Relaxed structures: amorphous SiO2/HfO2 with an oxide layer of 75% Nb and 25% U

Each slab has the added oxide between SiO2 below and HfO2 above. Learned potentials melted, quenched and relaxed it. DFT then relaxed only its middle, for up to 12 steps.

A slab (Hf24Nb6O117Si24U2), relaxed in r2SCAN:
173
Lattice="10.5 0 0 0 10.5 0 0 0 30" pbc="T T F"
O 1.223 1.496 5.311
O 0.797 4.043 5.304
O 8.543 4.627 5.28
O 10.306 6.548 5.302
O 5.775 4.204 5.54
O 3.434 2.932 5.595
O 0.224 9.252 5.639
Si 10.056 5 5.784
Si 1.808 2.898 5.92
Si 1.114 0.074 6.092
Si 7.151 4.893 6.104
O 6.842 6.506 6.136
O 2.092 7.518 6.132
O 2.669 10.062 6.145
Si 0.482 7.724 6.184
O 4.549 8.046 6.442
Si 4.738 3.371 6.498
Si 3.081 8.616 6.78
Si 5.918 7.465 7.073
O 5.706 2.26 7.268
O 10.038 4.964 7.415
O 0.391 0.531 7.46
O 8.363 1.619 7.645
O 1.788 3.089 7.557
O 7.397 4.171 7.55
O 6.677 8.809 7.555
O 4.088 4.281 7.694
O 0.072 7.45 7.759
Si 7.131 2.637 8.035
Si 9.507 0.617 8.268
O 2.691 8.867 8.345
Si 2.647 4.184 8.43
O 1.87 5.605 8.419
Si 0.286 5.98 8.44
O 5.611 6.534 8.365
O 8.942 9.605 8.372
Si 7.537 9.067 8.9
O 6.868 2.909 9.636
O 9.923 1.162 9.712
O 6.911 10.382 9.663
O 2.738 3.574 9.932
O 10.075 6.174 9.867
Si 5.846 6.831 9.899
O 7.194 7.812 9.92
Si 3.408 8.706 9.867
O 4.403 9.949 10.174
O 4.405 7.471 10.299
O 6.06 5.425 10.608
Si 6.894 4.049 10.808
O 2.21 8.628 10.928
Si 5.806 10.403 10.851
O 0.418 4.141 11.041
O 8.41 4.487 11.034
Si 10.362 0.972 11.239
Si 1.751 3.301 11.187
Si 9.788 5.256 11.169
O 1.268 1.78 11.414
O 5.434 1.325 11.467
O 0.172 9.95 11.734
O 9.042 1.308 12.106
O 6.576 9.672 12.128
O 6.299 3.526 12.216
Si 1.512 9.179 12.28
O 2.486 3.853 12.518
O 9.845 6.07 12.546
Si 5.747 2.145 12.817
O 1.03 7.945 13.225
O 2.421 10.166 13.151
O 8.966 8.416 13.386
U 8.138 10.329 13.398
Si 10.096 7.276 13.584
O 4.355 2.071 13.674
O 6.915 1.55 13.79
O 4.723 4.723 13.984
Nb 3.144 3.701 14.239
O 9.643 3.676 14.376
O 6.56 6.654 14.58
O 9.235 0.62 14.732
O 4.249 8.914 14.683
Hf 3.335 0.331 14.771
O 2.12 2.141 14.882
Si 5.836 5.271 15.021
O 7.066 9.433 15.049
O 10.024 6.746 15.137
O 2.4 5.105 15.246
O 6.75 4.004 15.394
Nb 5.753 8.239 15.445
U 8.673 2.83 15.594
O 5.02 0.741 15.854
O 4.891 5.959 16.221
O 3.878 3.156 16.393
O 2.288 0.149 16.567
O 7.508 1.873 16.757
O 10.343 2.319 16.819
Hf 1.765 2.192 16.931
Nb 5.475 2.192 16.932
Nb 3.151 5.671 16.988
Nb 9.625 6.644 17.008
O 9.035 4.761 17.131
O 5.46 8.522 17.248
O 2.555 7.371 17.286
O 0.059 8.363 17.454
O 1.815 4.271 17.596
O 8.207 7.619 17.582
O 5.928 3.797 17.934
Hf 1.881 9.185 18.164
O 5.144 1.286 18.531
O 0.252 0.042 18.799
O 3.85 5.279 18.767
O 10.464 5.985 18.762
Hf 9.178 9.247 18.799
O 2.211 1.963 18.941
Hf 5.546 9.545 18.92
O 7.48 10.339 18.89
Hf 9.171 4.318 19.209
O 3.556 9.866 19.155
O 7.364 5.284 19.267
O 8.785 2.362 19.538
Hf 2.267 4.101 19.581
Nb 5.534 4.299 19.681
O 1.357 8.319 19.86
O 6.144 8.12 20.036
O 0.414 3.416 20.068
O 3.907 3.213 20.323
O 9.069 7.992 20.296
Hf 3.719 1.164 20.356
Hf 0.269 1.403 20.356
Hf 7.407 1.242 20.494
O 6.413 2.966 20.569
Hf 0.394 6.842 20.615
Hf 7.367 6.758 20.63
O 5.548 0.273 20.894
O 9.153 0.262 21.006
O 1.886 5.503 20.957
O 9.174 5.463 21.016
O 1.978 0.529 21.071
O 5.664 5.61 21.06
O 0.327 1.485 22.681
O 3.833 1.481 22.676
O 7.338 1.482 22.676
O 0.337 6.737 22.69
O 3.843 6.736 22.681
O 7.337 6.735 22.685
O 0.334 4.211 22.879
O 3.837 4.208 22.866
O 7.337 4.207 22.875
O 0.332 9.457 22.882
O 3.833 9.456 22.875
O 7.337 9.454 22.877
Hf 2.083 0.074 23.164
Hf 5.585 0.07 23.158
Hf 9.083 0.074 23.165
Hf 2.087 5.327 23.165
Hf 5.587 5.325 23.163
Hf 9.084 5.326 23.171
Hf 0.333 2.739 24.265
Hf 3.835 2.739 24.257
Hf 7.334 2.734 24.262
Hf 0.334 7.99 24.275
Hf 3.836 7.987 24.268
Hf 7.335 7.987 24.271
O 2.083 1.446 24.632
O 5.586 1.442 24.627
O 9.081 1.444 24.638
O 2.093 6.695 24.64
O 5.586 6.692 24.641
O 9.084 6.694 24.647
O 2.088 3.887 24.687
O 5.582 3.884 24.688
O 9.082 3.886 24.695
O 2.084 9.138 24.695
O 5.584 9.136 24.691
O 9.082 9.138 24.699

A slab (Hf24Nb6O117Si24U2), relaxed in r2SCAN:
173
Lattice="10.5 0 0 0 10.5 0 0 0 30" pbc="T T F"
O 4.267 8.167 5.228
O 5.078 5.465 5.281
O 4.216 2.88 5.356
O 3.462 0.288 5.471
O 1.594 2.156 5.75
O 9.48 2.924 5.668
O 6.843 3.628 5.72
Si 5.203 6.975 5.907
O 1.657 8.867 5.867
Si 3.172 1.799 6.027
Si 5.261 3.991 5.981
O 6.788 7.422 6.009
Si 3.259 9.254 5.978
O 10.28 0.239 6.103
O 8.656 5.58 6.19
O 9.494 8.159 6.239
Si 0.085 1.847 6.299
Si 8.335 3.964 6.295
Si 0.212 9.227 6.59
Si 8.275 7.118 6.671
O 4.516 6.729 7.347
O 3.715 9.208 7.548
O 3.427 1.845 7.638
O 4.916 3.97 7.593
O 0.013 2.103 7.901
O 8.313 3.641 7.875
O 0.502 9.185 8.209
O 8.092 7.309 8.291
Si 3.869 7.798 8.346
Si 4.4 2.756 8.567
Si 9.313 2.744 8.769
O 2.362 7.375 8.774
O 5.733 1.923 8.961
O 8.518 1.384 9.179
Si 1.063 8.158 9.307
O 10.338 7.167 9.667
Si 8.781 7.638 9.691
O 3.682 3.415 9.817
O 4.672 8.013 9.758
O 8.621 9.223 9.956
O 9.887 3.542 10.058
Si 8.464 0.278 10.347
Si 5.994 1.733 10.594
O 1.448 9.012 10.61
O 1.66 4.613 10.806
O 8.049 6.753 10.8
O 6.967 0.483 10.939
O 4.034 5.822 10.929
O 6.637 3.187 10.976
Si 3.244 4.427 10.99
Si 4.485 7.343 11.243
O 9.685 0.621 11.343
Si 0.316 3.897 11.337
O 4.726 1.516 11.641
O 5.874 7.394 12.087
O 3.32 8.066 12.139
Si 1.84 8.714 12.145
Si 7.342 6.703 12.233
O 0.666 2.588 12.306
O 3.577 3.743 12.402
Si 7.081 3.575 12.492
O 10.193 4.901 12.46
O 8.547 2.929 12.689
O 7.15 5.178 12.71
O 0.678 7.794 12.849
Si 4.448 2.491 12.943
O 1.728 10.2 12.855
Nb 0.151 0.732 12.964
O 8.363 7.429 13.309
O 5.914 2.977 13.454
O 9.603 9.745 13.523
Si 9.821 8.159 13.709
O 3.6 1.983 14.249
U 9.849 3.761 14.21
O 10.42 1.508 14.695
O 1.307 4.08 14.918
O 8.166 3.031 15.055
O 9.158 5.376 15.118
O 4.002 4.689 15.273
O 9.991 7.786 15.262
O 3.012 8.411 15.478
Nb 2.849 3.126 15.622
O 7.297 8.679 15.822
O 6.439 6.082 15.866
Nb 8.158 6.936 15.875
O 6.982 1.17 16.445
Si 7.672 2.628 16.549
O 1.622 2.151 16.649
Nb 5.124 5.003 16.78
U 2.006 7.726 16.753
O 1.193 9.898 16.793
Nb 0.155 0.856 16.937
O 6.56 3.687 16.978
Nb 6.889 9.917 17.166
O 9.122 2.648 17.317
O 3.913 3.286 17.251
O 9.09 10.325 17.288
O 3.888 6.438 17.354
O 5.103 9.834 17.434
O 0.881 6.611 17.588
O 8.555 6.809 17.579
O 0.158 1.155 18.875
O 5.312 4.921 18.875
O 2.512 8.316 18.914
O 7.43 9.072 18.858
O 5.313 1.328 19.138
O 0.054 4.64 19.129
O 2.828 1.266 19.151
O 8.071 4.689 19.219
O 8.057 1.309 19.336
O 2.821 4.731 19.332
O 10.162 8.267 19.315
Hf 4.019 2.98 19.371
Hf 9.274 3.027 19.436
Hf 9.449 6.315 19.404
O 5.022 8.237 19.392
Hf 4.17 10.114 19.386
Hf 4.02 6.5 19.51
Hf 9.246 10.063 19.493
Hf 1.497 1.22 20.673
Hf 6.623 1.359 20.718
Hf 1.401 4.664 20.695
Hf 6.675 4.8 20.651
Hf 1.322 8.283 20.662
Hf 6.566 8.324 20.703
O 0.268 2.867 20.849
O 5.497 3.149 20.815
O 0.34 6.443 20.899
O 8.068 6.673 20.929
O 0.272 10.094 20.908
O 5.511 10.107 20.947
O 5.529 6.441 20.953
O 2.814 2.945 21.129
O 2.795 6.657 21.119
O 2.812 9.96 21.061
O 8.04 3.061 21.163
O 8.054 9.936 21.165
O 1.664 1.281 22.792
O 6.914 1.278 22.793
O 1.664 4.779 22.794
O 6.912 4.78 22.794
O 1.664 8.28 22.791
O 6.914 8.276 22.791
O 4.192 1.28 22.993
O 9.444 1.277 22.992
O 4.192 4.783 22.992
O 9.442 4.775 22.993
O 4.193 8.281 22.99
O 9.443 8.278 22.99
Hf 3.081 3.031 23.277
Hf 8.331 3.026 23.278
Hf 3.081 6.532 23.277
Hf 8.332 6.527 23.277
Hf 3.081 10.029 23.277
Hf 8.332 10.028 23.277
Hf 0.42 1.276 24.38
Hf 5.667 1.279 24.379
Hf 0.418 4.775 24.38
Hf 5.666 4.78 24.38
Hf 0.417 8.276 24.378
Hf 5.669 8.278 24.379
O 6.962 3.028 24.749
O 6.964 10.031 24.749
O 1.715 3.027 24.75
O 4.521 3.032 24.805
O 9.774 3.025 24.805
O 1.715 6.53 24.751
O 4.524 6.532 24.804
O 6.966 6.531 24.751
O 9.775 6.526 24.802
O 1.715 10.028 24.75
O 4.523 10.029 24.804
O 9.774 10.026 24.804

A slab (Hf24Nb6O117Si24U2), relaxed in r2SCAN:
173
Lattice="10.5 0 0 0 10.5 0 0 0 30" pbc="T T F"
O 6.141 0.869 5.237
O 5.346 5.989 5.415
O 4.824 8.987 5.357
O 8.602 1.873 5.524
O 6.362 3.542 5.463
O 3.577 0.885 5.857
Si 7.016 2.098 5.864
Si 4.957 0.007 5.965
O 0.947 1.643 5.997
O 10.083 3.88 5.986
O 9.335 6.486 6.048
Si 5.143 7.518 6.025
O 1.465 5.712 6.091
Si 9.977 2.309 6.332
Si 5.979 4.816 6.393
Si 10.425 5.354 6.543
O 6.708 7.78 6.505
O 1.809 9.721 6.649
Si 2.174 0.802 6.678
Si 7.979 6.825 6.923
O 3.753 7.246 6.888
O 7.331 5.355 7.112
Si 2.366 6.455 7.242
O 6.782 2.084 7.476
O 5.356 10.391 7.562
O 5.014 4.557 7.673
O 1.222 7.476 7.787
O 9.706 1.882 7.879
Si 1.21 9.049 7.997
O 10.347 5.186 8.158
O 8.545 7.534 8.243
Si 6.513 0.741 8.333
O 2.41 1.189 8.274
O 10.334 9.829 8.272
O 2.702 5.34 8.369
O 7.905 10.429 8.352
Si 9.359 0.531 8.713
Si 4.13 4.897 8.99
O 2.281 9.257 9.196
Si 2.521 0.285 9.647
Si 9.878 5.196 9.729
Si 8.241 7.54 9.784
O 6.211 1.147 9.864
O 4.396 3.592 9.947
O 8.455 5.968 10.039
O 4.523 6.135 10.005
O 9.419 0.9 10.3
O 6.801 8.104 10.268
O 0.613 5.973 10.426
O 3.892 0.327 10.463
O 9.395 8.401 10.493
O 9.459 3.899 10.639
O 1.401 0.655 10.689
Si 5.279 0.735 11.106
O 6.858 3.901 11.22
Si 5.288 3.638 11.324
Si 0.028 0.774 11.514
Si 4.205 6.302 11.607
Si 6.452 8.463 11.821
Si 8.354 4.144 11.875
O 2.648 6.59 11.942
O 5.075 2.125 12.022
Si 1.036 6.183 11.972
O 5.892 10.007 11.97
Si 9.495 8.518 12.106
O 4.559 4.8 12.226
O 5.183 7.485 12.202
O 10.072 9.979 12.41
O 0.393 1.89 12.58
O 0.05 7.372 12.599
O 7.901 8.375 12.613
O 8.443 5.599 12.651
O 0.856 4.842 12.795
O 8.686 3.163 13.101
O 2.166 8.867 13.146
Hf 0.061 3.304 13.904
O 3.225 1.06 14.206
U 4.143 2.636 14.487
O 5.598 3.777 14.464
O 6.613 6.438 14.461
Nb 8.476 6.022 14.558
O 2.098 3.664 14.66
U 2.811 8.788 14.771
O 9.962 4.902 15.061
O 3.732 6.584 15.082
O 9.156 7.602 15.315
O 0.016 1.947 15.649
Nb 2.315 5.315 15.669
O 1.412 7.155 15.701
O 1.088 9.68 15.801
Hf 5.573 5.628 15.938
O 4.917 1.657 16.079
O 7.63 4.992 16.125
O 3.918 4.355 16.163
O 3.741 9.29 16.234
Nb 0.625 0.743 16.837
Hf 10.406 7.846 16.879
O 5.766 7.336 17.096
O 2.423 1.097 17.171
O 6.051 10.275 17.211
O 1.772 5.144 17.405
O 9.863 9.786 17.517
Nb 4.275 0.666 17.596
O 9.396 6.257 17.695
O 5.974 4.789 17.882
Nb 7.998 5.114 18.064
Nb 5.957 8.786 18.238
O 4.134 9.579 18.748
O 0.125 1.358 18.779
O 0.854 7.463 18.849
O 7.82 8.814 18.787
O 4.45 1.914 18.875
Hf 8.986 0.063 19.226
O 7.42 1.143 19.18
O 8.393 3.718 19.221
O 3.827 6.889 19.212
O 7.223 6.339 19.344
Hf 1.959 5.661 19.355
Hf 5.269 5.475 19.654
O 3.493 4.385 19.878
O 0.724 4.272 20.029
O 5.838 8.879 20.29
Hf 0.517 2.453 20.539
Hf 7.368 2.487 20.606
Hf 4.139 2.635 20.721
O 5.869 3.864 20.677
Hf 7.665 7.807 20.695
Hf 3.851 8.306 20.66
O 9.348 9.315 20.734
Hf 0.55 8.154 20.76
O 2.158 9.316 20.773
O 9.235 1.577 21.091
O 2.288 1.767 21.074
O 5.708 1.418 21.238
O 2.126 6.721 21.162
O 9.333 6.78 21.192
O 5.689 6.654 21.254
O 0.495 2.665 22.82
O 3.989 2.667 22.819
O 7.497 2.664 22.817
O 0.494 7.914 22.815
O 3.989 7.917 22.815
O 7.497 7.915 22.813
O 0.498 0.138 23.01
O 3.997 0.142 23.009
O 7.498 0.14 23.011
O 0.5 5.386 23.011
O 3.997 5.39 23.01
O 7.499 5.388 23.005
Hf 2.247 1.259 23.303
Hf 5.748 1.256 23.301
Hf 9.249 1.256 23.303
Hf 2.247 6.507 23.302
Hf 5.749 6.506 23.297
Hf 9.249 6.505 23.298
Hf 0.498 3.921 24.404
Hf 3.997 3.924 24.402
Hf 7.499 3.922 24.398
Hf 0.497 9.169 24.4
Hf 3.996 9.173 24.399
Hf 7.498 9.169 24.398
O 2.246 2.631 24.775
O 5.746 2.632 24.769
O 9.248 2.629 24.773
O 2.25 5.074 24.831
O 5.75 5.072 24.825
O 9.246 5.072 24.827
O 2.245 7.881 24.771
O 5.747 7.88 24.765
O 9.247 7.878 24.768
O 2.248 10.322 24.829
O 5.747 10.321 24.828
O 9.248 10.319 24.83

A slab (Hf24Nb6O117Si24U2), relaxed in r2SCAN:
173
Lattice="10.5 0 0 0 10.5 0 0 0 30" pbc="T T F"
O 1.266 4.502 5.26
O 9.204 5.132 5.437
O 0.423 7.21 5.368
O 2.024 1.841 5.585
O 6.231 4.824 5.625
O 7.524 7.031 5.693
O 1.295 9.807 5.653
Si 0.225 5.643 5.824
O 9.134 9.117 5.808
O 6.347 9.361 5.774
O 3.734 3.728 5.969
Si 7.704 5.474 6.031
Si 2.143 3.384 6.089
Si 0.193 8.676 6.093
O 3.873 10.435 6.177
Si 2.305 0.413 6.319
Si 7.675 8.526 6.255
Si 4.957 4.532 6.653
Si 5.14 9.681 6.85
O 4.251 5.845 7.292
O 0.579 5.734 7.418
O 1.551 3.405 7.631
O 7.866 5.01 7.58
O 4.654 8.32 7.589
O 0.396 8.59 7.685
O 2.048 0.667 7.902
O 5.615 3.677 7.87
O 7.579 8.41 7.88
O 5.914 10.472 8.052
O 7.849 2.363 8.319
Si 7.139 3.821 8.399
Si 4.088 7.032 8.379
Si 1.022 4.642 8.543
O 2.556 7.418 8.729
Si 7.001 9.549 8.875
Si 1.189 8.236 9.033
O 8.306 10.445 9.132
Si 1.268 0.687 9.309
O 10.306 1.458 9.352
Si 8.659 1.457 9.461
O 2.345 4.862 9.523
O 10.308 4.694 9.649
O 4.969 6.718 9.656
O 1.283 9.643 9.829
O 7.227 4.384 9.914
O 0.222 7.289 9.953
O 2.34 1.468 10.225
O 6.641 8.88 10.281
Si 10.413 5.934 10.769
O 8.018 1.747 10.96
Si 2.494 4.917 11.156
Si 4.89 6.75 11.266
Si 6.713 4.419 11.435
O 5.716 0.454 11.506
O 5.771 3.077 11.571
Si 2.287 1.941 11.741
O 1.16 5.579 11.724
O 3.623 5.899 11.697
Si 5.978 9.361 11.668
O 2.757 3.475 11.816
O 6.154 5.892 11.769
O 4.759 8.284 11.803
Si 6.649 1.739 11.88
O 9.229 5.975 11.862
O 0.75 1.745 12.229
O 7.773 4.098 12.605
O 3.221 1.063 12.753
O 6.855 9.21 13.021
Si 9.039 4.945 13.14
O 10.253 3.887 13.305
O 6.938 1.679 13.511
Si 0.3 2.428 13.625
O 0.144 7.892 13.827
O 2.992 7.367 14.206
O 5.619 7.062 14.259
O 9.866 1.488 14.538
O 1.717 2.435 14.531
Nb 3.277 0.902 14.623
O 8.786 5.551 14.589
O 4.925 10.422 14.74
Nb 6.449 8.717 14.83
O 1.892 10.149 14.978
O 4.49 2.327 15.125
Nb 6.242 1.483 15.252
U 1.14 7.868 15.286
O 8.032 8.01 15.312
O 1.457 5.324 15.363
Nb 4.197 6.923 15.503
O 7.165 10.387 16.005
Hf 0.48 0.902 16.074
O 4.005 5.069 16.098
O 10.171 9.488 16.139
O 5.132 8.348 16.308
O 6.539 5.331 16.44
Hf 8.372 6.183 16.414
U 2.093 3.956 16.456
O 6.588 2.699 16.567
O 2.455 7.681 16.641
O 2.483 1.416 16.72
O 0.445 3.03 16.756
O 10.282 6.864 16.775
Nb 8.601 9.388 17.317
Nb 5.484 4.247 17.494
O 9.611 0.889 17.562
O 7.757 7.78 17.693
O 3.704 3.299 17.82
O 8.892 5.158 18.192
O 1.556 5.082 18.402
O 5.069 5.792 18.526
O 9.925 8.706 18.724
Hf 2.952 1.472 18.787
Hf 0.009 6.609 18.804
O 1.665 10.435 18.779
O 4.926 0.974 19.022
O 7.887 10.133 18.957
O 6.301 3.535 19.146
Hf 10.041 1.314 19.414
O 1.217 2.458 19.488
O 8.841 2.691 19.988
O 1.357 7.397 19.998
O 3.881 8.29 19.98
Hf 8.473 4.646 20.076
O 8.958 6.851 20.141
Hf 1.893 4.287 20.231
Hf 5.232 9.791 20.224
Hf 5.076 6.607 20.275
Hf 8.555 8.753 20.32
Hf 1.862 9.206 20.319
O 3.554 2.838 20.366
O 6.519 8.23 20.395
Hf 5.453 2.41 20.52
O 10.495 4.997 20.633
O 10.305 10.329 20.814
O 3.38 0.138 20.864
O 3.427 5.536 20.861
O 6.734 5.458 20.869
O 6.564 0.671 20.959
O 1.601 4.118 22.472
O 5.104 4.11 22.475
O 8.601 4.113 22.472
O 1.596 9.364 22.471
O 5.102 9.361 22.477
O 8.592 9.364 22.475
O 1.601 1.388 22.673
O 5.102 1.385 22.68
O 8.599 1.389 22.676
O 1.599 6.641 22.657
O 5.098 6.635 22.665
O 8.596 6.638 22.662
Hf 10.348 5.523 22.95
Hf 3.349 0.274 22.967
Hf 6.85 0.271 22.968
Hf 10.348 0.274 22.961
Hf 3.347 5.521 22.955
Hf 6.848 5.519 22.955
Hf 1.601 2.86 24.058
Hf 5.103 2.856 24.062
Hf 8.603 2.859 24.06
Hf 1.597 8.104 24.051
Hf 5.099 8.102 24.055
Hf 8.597 8.103 24.054
O 3.348 4.148 24.427
O 6.853 4.147 24.43
O 10.35 4.149 24.423
O 3.344 9.392 24.43
O 6.847 9.391 24.435
O 10.344 9.393 24.426
O 3.35 1.708 24.494
O 6.852 1.706 24.496
O 10.352 1.708 24.489
O 3.346 6.952 24.481
O 6.848 6.95 24.482
O 10.349 6.953 24.477

A slab (Hf24Nb6O117Si24U2), relaxed in r2SCAN:
173
Lattice="10.5 0 0 0 10.5 0 0 0 30" pbc="T T F"
O 4.432 2.27 5.165
O 1.666 3.479 5.282
O 6.175 0.134 5.451
O 9.395 3.806 5.51
O 7.003 2.709 5.583
O 8.606 9.774 5.834
Si 5.783 1.675 5.892
Si 3.135 2.977 5.898
O 7.207 5.324 6.125
O 6.801 7.912 6.107
Si 0.353 3.848 6.234
Si 7.929 3.869 6.236
O 0.163 8.031 6.157
Si 7.053 9.508 6.277
O 0.58 0.2 6.391
O 3.737 4.37 6.463
O 2.503 6.864 6.61
Si 10.016 9.482 6.574
O 2.725 1.775 6.904
O 0.433 5.36 6.85
Si 6.63 6.561 7.012
Si 0.928 6.899 7.063
Si 3.577 5.791 7.209
O 5.041 6.431 7.301
Si 1.262 1.297 7.394
O 0.365 2.667 7.38
O 5.627 1.62 7.527
O 8.175 3.65 7.823
O 6.676 9.743 7.85
O 9.646 9.429 8.142
O 7.392 6.573 8.457
Si 6.426 0.661 8.585
O 2.892 5.455 8.641
O 0.65 7.372 8.618
O 1.536 0.612 8.822
O 7.923 1.244 8.847
Si 8.033 2.806 9.227
Si 10.21 8.529 9.348
O 5.594 0.639 9.962
Si 7.943 6.648 9.991
O 9.011 7.826 10.12
O 6.714 2.978 10.236
Si 2.994 5.498 10.241
O 9.251 2.966 10.27
Si 1.487 0.189 10.352
O 0.305 9.563 10.461
O 2.367 4.073 10.648
O 8.671 5.356 10.645
O 2.775 9.74 10.655
O 4.521 5.574 10.809
O 2.306 6.899 10.767
O 6.703 7.066 10.909
Si 6.058 1.724 11.104
O 1.391 1.558 11.235
Si 2.858 8.3 11.406
Si 9.221 4.065 11.485
Si 5.314 6.745 11.601
O 4.444 8.104 11.614
Si 1.606 3.124 11.717
O 0.249 3.962 12.015
O 7.084 0.838 12.056
O 4.884 2.238 12.054
O 2.037 8.471 12.79
O 8.366 3.886 12.86
O 2.497 3.109 13.061
O 5.583 6.373 13.148
O 8.243 8.775 13.43
Nb 7.076 10.153 13.56
O 3.162 0.225 13.737
Nb 4.147 2.584 13.845
Si 1.971 9.619 13.898
O 0.536 10.294 14.037
O 5.625 9.061 14.169
O 5.137 4.026 14.308
O 9.856 2.311 14.444
O 5.383 1.071 14.538
O 0.031 7.143 14.506
Nb 8.703 3.732 14.82
O 7.705 5.626 14.774
O 7.992 0.477 14.924
U 5.709 6.027 15.146
Nb 4.363 10.081 15.232
Nb 9.9 0.604 15.345
U 8.98 7.522 15.307
O 2.53 9.026 15.323
O 3.89 6.439 15.458
O 3.24 2.494 15.566
O 7.517 2.881 16.012
O 9.89 4.53 15.966
O 7.277 7.914 16.1
O 9.63 9.346 16.272
O 4.775 8.629 16.583
O 1.847 5.918 16.832
O 4.049 0.444 16.916
O 6.061 5.248 16.92
Hf 2.842 7.695 16.918
O 10.45 1.09 16.961
Si 3.745 2.046 17.032
O 9.662 6.83 17.21
O 5.202 2.719 17.306
Si 6.758 2.243 17.354
O 6.893 0.641 17.462
Nb 0.316 5.384 17.631
Hf 6.42 9.164 17.9
O 1.395 8.824 18.011
O 2.603 2.209 18.131
Hf 10.145 9.799 18.36
O 7.408 3.054 18.643
O 6.164 7.291 18.714
O 3.393 7.49 18.742
O 0.378 3.854 18.816
O 8.244 8.993 18.765
Hf 6.487 5.27 18.919
O 8.349 5.823 19.329
O 0.888 6.249 19.305
O 0.129 0.817 19.536
O 5.476 9.607 19.587
Hf 1.494 2.197 19.724
O 4.649 5.491 19.738
O 4.571 2.426 19.991
Hf 1.726 8.079 20.042
O 10.285 8.682 20.095
Hf 8.391 7.529 20.302
Hf 4.677 7.643 20.31
O 3.272 9.288 20.626
Hf 4.519 0.528 20.738
Hf 7.759 2.8 20.685
O 2.23 3.94 20.775
O 6.488 4.213 20.844
Hf 0.419 4.88 20.806
O 9.726 3.235 21.049
Hf 4.271 4.047 20.998
O 2.68 1.331 21.187
O 6.481 1.348 21.248
O 2.868 6.817 21.231
O 6.505 7.205 21.203
O 9.833 6.528 21.32
O 1.071 0.064 22.855
O 4.572 0.068 22.855
O 8.079 0.063 22.856
O 1.07 5.313 22.856
O 4.569 5.316 22.854
O 8.078 5.315 22.856
O 4.567 2.595 23.048
O 1.07 2.592 23.051
O 8.068 2.592 23.053
O 1.067 7.842 23.055
O 4.567 7.843 23.052
O 8.064 7.841 23.054
Hf 2.818 1.48 23.339
Hf 6.317 1.482 23.34
Hf 9.819 1.479 23.339
Hf 2.816 6.731 23.341
Hf 6.315 6.73 23.342
Hf 9.816 6.729 23.342
Hf 1.07 4.065 24.44
Hf 4.568 4.066 24.439
Hf 8.071 4.065 24.44
Hf 1.068 9.316 24.441
Hf 4.567 9.316 24.44
Hf 8.068 9.315 24.441
O 2.817 0.111 24.811
O 6.319 0.11 24.81
O 9.82 0.109 24.813
O 2.818 5.361 24.813
O 6.319 5.359 24.811
O 9.82 5.36 24.815
O 2.82 2.92 24.865
O 6.316 2.921 24.864
O 9.819 2.919 24.863
O 2.818 8.171 24.866
O 6.314 8.169 24.868
O 9.815 8.169 24.865
